Relaxed structures: Ima2 Ca2Al2O5(010) on P42/mnm GeO2(100)

1 cell of Ca2Al2O5(010) on 6 of GeO2(100), with [001] along [01-1]; the film is strained by +4.4% and −3.0% in the plane and −0.3% along its normal. The learned potential PET-MAD placed the film on the substrate, for up to three pairs of terminations. DFT then relaxed up to 6 Å on each side of the interface, with the rest of the substrate held and the rest of the film rigid, and the same atoms of each slab alone.

The interface (28 Al, 28 Ca, 48 Ge and 166 O atoms), relaxed in r2SCAN+rVV10:
270
Lattice="2.8753 4.3996 0 -11.5011 8.7991 0 0 0 50.4" pbc="T T F"
O -0.001 1.603 7.104
O -5.751 6.002 7.104
O -2.876 6.002 7.104
O -0.001 6.002 7.104
O -8.627 10.402 7.104
O -5.751 10.402 7.104
Ge -1.438 2.125 8.076
Ge -7.189 6.524 8.076
Ge -4.314 6.524 8.076
Ge -1.438 6.524 8.076
Ge -10.064 10.924 8.076
Ge -7.189 10.924 8.076
O -2.875 3.203 8.847
O 0 3.203 8.847
O -8.626 7.603 8.847
O -5.75 7.603 8.847
O -2.875 7.603 8.847
O -8.626 12.002 8.847
O -4.313 5.323 9.461
O -1.438 5.323 9.461
O 1.438 5.323 9.461
O -10.064 9.722 9.461
O -7.188 9.722 9.461
O -4.313 9.722 9.461
Ge 0 0.002 10.275
Ge -5.75 4.402 10.275
Ge -2.875 4.402 10.275
Ge 0 4.402 10.275
Ge -8.626 8.802 10.275
Ge -5.75 8.802 10.275
O -4.312 3.545 11.119
O -1.437 3.545 11.119
O 1.438 3.545 11.119
O -10.063 7.944 11.119
O -7.188 7.944 11.119
O -4.313 7.944 11.119
O 0 1.345 11.627
O -5.751 5.744 11.627
O -2.875 5.744 11.627
O 0 5.744 11.627
O -8.626 10.144 11.627
O -5.751 10.144 11.627
Ge -1.438 2.2 12.478
Ge 1.438 2.2 12.478
Ge -7.188 6.599 12.478
Ge -4.313 6.599 12.478
Ge -1.438 6.599 12.478
Ge -7.188 10.999 12.478
O -2.875 3.056 13.333
O 0 3.056 13.333
O -8.626 7.455 13.333
O -5.75 7.455 13.333
O -2.875 7.455 13.333
O -8.626 11.855 13.333
O -4.313 5.255 13.822
O -1.438 5.255 13.822
O 1.438 5.255 13.822
O -10.063 9.655 13.822
O -7.188 9.655 13.822
O -4.313 9.655 13.822
Ge 0 0 14.677
Ge -5.751 4.4 14.677
Ge -2.875 4.4 14.677
Ge 0 4.4 14.677
Ge -8.626 8.799 14.677
Ge -5.75 8.799 14.677
O -4.313 3.544 15.533
O -1.438 3.544 15.533
O 1.438 3.544 15.533
O -10.063 7.943 15.533
O -7.188 7.943 15.533
O -4.313 7.943 15.533
O 0 1.344 16.021
O -5.75 5.744 16.021
O -2.875 5.744 16.021
O 0 5.744 16.021
O -8.626 10.143 16.021
O -5.75 10.143 16.021
Ge -1.438 2.2 16.877
Ge 1.438 2.2 16.877
Ge -7.188 6.599 16.877
Ge -4.313 6.599 16.877
Ge -1.438 6.599 16.877
Ge -7.188 10.999 16.877
O -2.875 3.056 17.733
O 0 3.056 17.733
O -8.626 7.455 17.733
O -5.75 7.455 17.733
O -2.875 7.455 17.733
O -8.626 11.855 17.733
O -4.313 5.255 18.221
O -1.438 5.255 18.221
O 1.438 5.255 18.221
O -10.063 9.655 18.221
O -7.188 9.655 18.221
O -4.313 9.655 18.221
Ge 0 0 19.077
Ge -5.751 4.4 19.077
Ge -2.875 4.4 19.077
Ge 0 4.4 19.077
Ge -8.626 8.799 19.077
Ge -5.75 8.799 19.077
O -4.308 3.536 19.93
O -1.444 3.528 19.916
O 1.435 3.526 19.906
O -10.062 7.947 19.927
O -4.307 7.933 19.911
O -7.189 7.95 19.921
O -0.02 1.32 20.402
O -5.74 5.727 20.443
O -8.61 10.138 20.415
O -5.745 10.153 20.447
O -2.848 5.691 20.472
O -0.037 5.741 20.473
Ge -1.469 2.203 21.247
Ge -10.061 10.934 21.22
Ge -7.188 6.629 21.265
Ge -4.269 6.575 21.292
Ge -7.164 11.045 21.295
Ge -1.467 6.658 21.353
O 0.018 3.064 22.006
O -5.719 7.505 22.012
O -2.89 7.477 22.138
O -8.616 7.567 22.145
O -8.667 11.867 22.078
O -2.866 3.106 22.196
O 1.442 5.368 22.649
O -10.114 9.725 22.669
O -7.166 9.806 22.657
O -4.328 9.873 22.72
O -4.338 5.316 22.768
O -1.399 5.298 22.781
Ge 0.028 4.265 23.313
Ge -5.717 8.755 23.277
Ge -8.632 13.112 23.393
Ge -2.896 4.373 23.598
Ge -8.601 8.87 23.608
Ge -5.763 4.639 23.774
O -4.366 8.116 24.268
O -1.182 3.446 24.395
O 1.408 3.782 24.352
O -10.223 7.99 24.427
O -7.005 8.177 24.361
O -4.444 3.509 24.52
O -8.829 9.916 25.041
O -2.911 5.283 25.122
O -5.774 5.663 25.304
Al -0.913 2.541 26.024
Ca -3.893 7.103 26.125
O 0.06 1.072 26.166
O -8.458 7.32 26.169
Al -9.729 8.705 26.21
Al -3.836 4.088 26.258
Al -6.856 6.709 26.283
Ca -6.99 9.944 26.306
Ca 1.89 2.966 26.427
O -2.572 2.77 26.502
Ca -1.158 5.505 26.499
O -5.837 8.01 26.903
O -0.109 3.694 27.063
O -2.083 7.595 27.392
O -7.642 11.956 27.477
O -3.454 5.307 27.567
O -8.982 9.685 27.583
O -7.119 5.737 27.818
Al -5.266 8.787 28.376
O 1.632 3.165 28.814
O -1.064 5.38 28.772
Ca -11.011 9.503 28.789
Ca -2.713 3.303 28.863
Al -2.603 6.417 28.891
Ca -8.448 7.67 28.875
Al -8.388 10.868 28.911
Ca -5.285 5.127 28.994
O -6.665 9.618 29.035
Al 0.379 4.372 29.1
O -4.266 7.547 29.109
O -1.486 1.489 29.533
O -3.209 5.26 30.23
O -1.794 7.518 30.156
O -9.111 9.765 30.221
O -7.657 11.985 30.174
O -0.055 3.709 30.772
Al -1.006 2.226 31.107
O -5.711 5.394 31.217
O -8.197 7.332 31.208
Ca -3.826 7.306 31.374
Ca -7.032 9.94 31.392
Al -4.02 4.206 31.514
Al -9.77 8.604 31.5
Ca -1.281 5.542 31.621
Ca -9.577 11.705 31.639
O 0.039 0.995 31.796
O -2.447 2.932 31.806
Al -6.756 6.626 31.907
O -5.805 8.109 32.241
O -3.425 5.394 32.839
O -8.934 9.634 32.838
O -1.989 7.593 32.863
O -7.498 11.833 32.863
O -7.243 5.908 33.461
Al -5.319 8.826 33.795
O 1.477 3.194 33.906
O -1.009 5.133 33.896
Ca -2.719 3.341 34.081
Ca -11.015 9.506 34.063
Al -2.582 6.405 34.188
Al -8.333 10.805 34.203
Ca -5.264 5.106 34.327
Ca -8.47 7.742 34.309
O -4.274 7.594 34.485
O -6.76 9.531 34.494
Al 0.432 4.426 34.596
O -1.492 1.51 34.929
O -1.746 7.434 35.527
O -7.738 11.993 35.527
O -3.186 5.234 35.551
O -9.177 9.793 35.551
O -0.055 3.709 36.149
Al -1.006 2.226 36.483
O -5.711 5.394 36.594
O -8.197 7.332 36.585
Ca -3.826 7.306 36.751
Ca -7.032 9.94 36.769
Al -4.02 4.206 36.891
Al -9.77 8.604 36.877
Ca -1.281 5.542 36.998
Ca -9.577 11.705 37.016
O 0.039 0.995 37.173
O -2.447 2.932 37.183
Al -6.756 6.626 37.284
O -5.805 8.109 37.618
O -3.43 5.425 38.178
O -1.992 7.615 38.25
O -8.947 9.662 38.163
O -7.452 11.835 38.324
O -7.266 5.889 38.835
O -0.945 5.059 39.223
Al -5.355 8.817 39.203
O 1.587 3.286 39.262
Ca 0.424 0.694 39.355
Ca -2.694 3.333 39.433
Al -8.35 10.752 39.546
Al -2.61 6.448 39.554
Ca -5.26 5.077 39.736
Ca -8.475 7.632 39.867
O -4.294 7.603 39.919
O -6.845 9.475 39.904
Al 0.47 4.412 39.992
O -1.486 1.516 40.346
O -3.142 5.213 40.751
O -9.36 9.927 40.77
O -1.706 7.417 40.923
O -7.648 11.994 41.268
O 0.013 3.663 41.574
O -7.948 6.622 41.848
Al -1.049 2.252 41.912
Al -3.708 4.375 42.218
Al -10.001 9.073 42.169
O -5.482 5.098 42.266
Ca -1.146 5.592 42.296
Ca -3.705 7.42 42.264
Ca -6.87 9.724 42.285
O -2.519 2.948 42.547
O -0.106 0.953 42.642
Al -6.455 6.49 42.602
Ca -9.509 11.78 42.558
O -5.709 7.945 43.019
O -3.006 5.574 43.326
O -8.892 9.735 43.317

The strained slab of Ima2 Ca2Al2O5(010) alone (28 Al, 28 Ca and 70 O atoms), relaxed in r2SCAN+rVV10:
126
Lattice="2.8753 4.3996 0 -11.5011 8.7991 0 0 0 32" pbc="T T F"
O -3.131 5.301 6.892
O -8.751 9.955 6.878
O 0.057 3.52 7.191
Al -0.696 2.073 7.608
O -5.851 5.333 7.555
O -8.262 7.332 7.644
Ca -3.753 7.348 7.62
O 0.27 0.67 7.928
Ca -1.106 5.298 7.906
Ca -6.885 9.963 7.886
Ca -9.446 11.797 7.933
Al -4.248 4.648 8.03
Al -9.453 8.753 7.976
O -2.195 2.213 8.349
Al -6.794 6.629 8.279
O -5.729 8.037 8.618
O -1.898 7.564 8.923
O -7.449 11.79 9.262
O -3.619 5.502 9.434
O -8.891 9.581 9.45
O -7.237 5.897 9.846
Al -5.279 8.789 10.198
Ca -2.725 3.207 10.332
O 1.466 3.186 10.277
O -1.092 5.056 10.291
Ca -11.008 9.446 10.461
Al -2.598 6.329 10.649
Al -8.346 10.816 10.638
Ca -5.33 5.069 10.846
Ca -8.441 7.703 10.767
O -4.167 7.666 10.936
Al 0.399 4.396 10.993
O -6.697 9.445 10.962
O -1.511 1.468 11.359
O -1.701 7.413 11.864
O -7.733 11.99 11.94
O -3.193 5.238 12.033
O -9.173 9.802 12.019
O -0.052 3.684 12.578
Al -1.003 2.202 12.913
O -5.708 5.37 13.023
O -8.194 7.308 13.014
Ca -3.824 7.282 13.181
Ca -7.029 9.916 13.198
Al -4.017 4.181 13.32
Al -9.767 8.58 13.306
Ca -1.278 5.518 13.427
Ca -9.574 11.681 13.445
O 0.042 0.971 13.602
O -2.444 2.908 13.612
Al -6.753 6.602 13.713
O -5.802 8.085 14.047
O -3.422 5.37 14.645
O -8.931 9.61 14.644
O -1.986 7.569 14.669
O -7.495 11.809 14.669
O -7.24 5.884 15.267
Al -5.316 8.801 15.601
O 1.48 3.17 15.711
O -1.006 5.108 15.702
Ca -2.716 3.317 15.886
Ca -11.012 9.481 15.869
Al -2.579 6.38 15.994
Al -8.33 10.781 16.009
Ca -5.261 5.081 16.133
Ca -8.467 7.717 16.115
O -4.271 7.57 16.291
O -6.757 9.507 16.3
Al 0.435 4.402 16.402
O -1.49 1.485 16.735
O -1.743 7.41 17.333
O -7.735 11.969 17.333
O -3.183 5.21 17.358
O -9.174 9.769 17.358
O -0.052 3.684 17.955
Al -1.003 2.202 18.29
O -5.708 5.37 18.4
O -8.194 7.308 18.391
Ca -3.824 7.282 18.557
Ca -7.029 9.916 18.575
Al -4.017 4.181 18.697
Al -9.767 8.58 18.683
Ca -1.278 5.518 18.804
Ca -9.574 11.681 18.822
O 0.042 0.971 18.979
O -2.444 2.908 18.989
Al -6.753 6.602 19.09
O -5.802 8.085 19.424
O -3.427 5.401 19.984
O -8.944 9.638 19.969
O -1.989 7.591 20.056
O -7.449 11.811 20.13
O -7.263 5.865 20.641
O -0.942 5.035 21.029
Al -5.352 8.793 21.009
O 1.59 3.262 21.068
Ca 0.427 0.67 21.161
Ca -2.691 3.308 21.239
Al -2.607 6.424 21.36
Al -8.347 10.728 21.352
Ca -5.257 5.052 21.542
Ca -8.472 7.608 21.673
O -4.291 7.579 21.725
O -6.842 9.45 21.71
Al 0.473 4.388 21.799
O -1.483 1.492 22.152
O -3.139 5.189 22.556
O -9.357 9.902 22.576
O -1.703 7.393 22.729
O -7.645 11.97 23.074
O 0.016 3.639 23.38
Al -1.046 2.228 23.718
O -7.945 6.597 23.654
Al -3.705 4.351 24.024
Al -9.998 9.049 23.975
O -5.479 5.074 24.072
Ca -1.143 5.567 24.102
Ca -3.702 7.396 24.07
Ca -6.867 9.7 24.091
O -0.103 0.929 24.448
O -2.516 2.924 24.353
Al -6.452 6.466 24.409
Ca -9.506 11.755 24.364
O -5.706 7.92 24.825
O -3.003 5.55 25.132
O -8.889 9.711 25.123
